Relaxed surfaces of Li2SiSe3 (Cc)

Miller indices refer to the conventional cell with roughly a = 6.8 Å, b = 12.2 Å, c = 6.7 Å, beta = 107.5°. A slab's termination, or an adsorbate's site, needn't be the most stable one. Unless it was free, the lattice is the bulk crystal's, which may come from another functional.

A (11-1) slab (12 Li, 18 Se and 6 Si atoms), relaxed in r2SCAN+rVV10 with the first 12 atoms held:
36
Lattice="7.0991 0 0 -2.508 7.8891 0 0 0 27.3932" pbc="T T F"
Li 6.323 2.085 11.882
Li 5.006 6.01 11.854
Se 3.9 1.573 12.216
Se 2.571 5.106 12.307
Si 2.874 3.076 13.477
Li 1.662 7.337 13.561
Se -0.748 6.695 13.846
Se 0.687 2.42 14.049
Si 0.724 0.306 15.102
Li -0.766 4.479 15.064
Se 3.955 3.662 15.329
Se 3.18 7.758 15.539
Se 4.521 6.115 7.129
Se 5.439 1.559 7.329
Li 4.663 3.839 8.231
Si 3.536 7.618 8.398
Li 0.077 2.361 8.868
Se 2.37 3.294 8.904
Li -0.936 6.393 8.871
Se 1.476 6.908 9.389
Li 2.601 1.137 10.162
Se 0.188 0.181 10.341
Si 1.468 4.782 10.253
Se -0.729 4.281 10.557
Li 2.953 5.548 16.566
Li 4.306 1.596 16.702
Se 1.823 0.668 17.144
Se 0.598 4.98 17.1
Si -0.408 6.517 18.361
Li 0.951 2.955 18.576
Se 4.4 5.847 18.716
Se 5.625 2.196 18.901
Si 4.175 3.718 19.509
Li 2.621 7.663 19.796
Se 0.289 7.107 20.314
Se 2.423 3.422 20.647
